Relaxed point defects in KTlAu (Pnma)

Each is one defect in a periodic cell, named by the atoms that it adds and removes. Nearby atoms may have rearranged, and its site needn't be the most stable one. Unless it was free, the lattice is the bulk crystal's, which may come from another functional.

One K vacancy (Au16K15Tl16), relaxed in r2SCAN:
47
Lattice="-8.1231 0 8.8307 8.1231 -9.7681 0 16.2462 -19.5363 17.6613" pbc="T T T"
Au 6.406 -8.547 1.071
K 3.915 -6.098 1.58
K 7.978 -10.888 3.003
Au 2.359 -3.624 3.396
Tl 5.307 -8.547 3.847
Tl 2.76 -6.088 5.036
Au 5.666 -11.042 5.431
K 0.128 -3.672 5.985
K 4.217 -8.547 7.254
Au 1.693 -6.12 7.797
Tl 6.938 -10.871 8.074
Tl -1.252 -6.124 8.233
Tl 9.363 -13.469 9.476
Tl 1.24 -8.547 9.463
Au 14.532 -18.315 9.863
Au 6.452 -13.428 9.854
K 12.061 -15.882 10.358
K 3.938 -10.981 10.358
K 16.108 -20.752 11.644
K 7.978 -15.974 11.834
Au 10.483 -13.47 12.227
Au 2.42 -8.547 12.177
Tl 13.454 -18.315 12.619
Tl 5.307 -13.389 12.603
Tl 10.918 -15.925 13.891
Tl 2.795 -10.938 13.891
Au 13.898 -20.743 14.286
Au 5.666 -15.82 14.262
K 8.251 -13.422 14.815
K 12.297 -18.315 16.108
K 4.21 -13.42 16.113
Au 9.848 -15.842 16.627
Au 1.725 -11.02 16.627
Tl 6.938 -15.991 16.905
Tl 14.995 -20.738 17.063
Tl 9.345 -18.315 18.175
Tl 17.486 -23.162 18.307
Au 14.575 -23.203 18.685
K 12.038 -20.765 19.242
K 16.108 -25.647 20.474
Au 10.459 -18.315 21.016
Tl 13.43 -23.242 21.433
Tl 10.883 -20.775 22.698
Au 13.898 -25.655 23.116
K 8.264 -18.315 23.624
K 12.333 -23.21 24.943
Au 9.817 -20.743 25.458
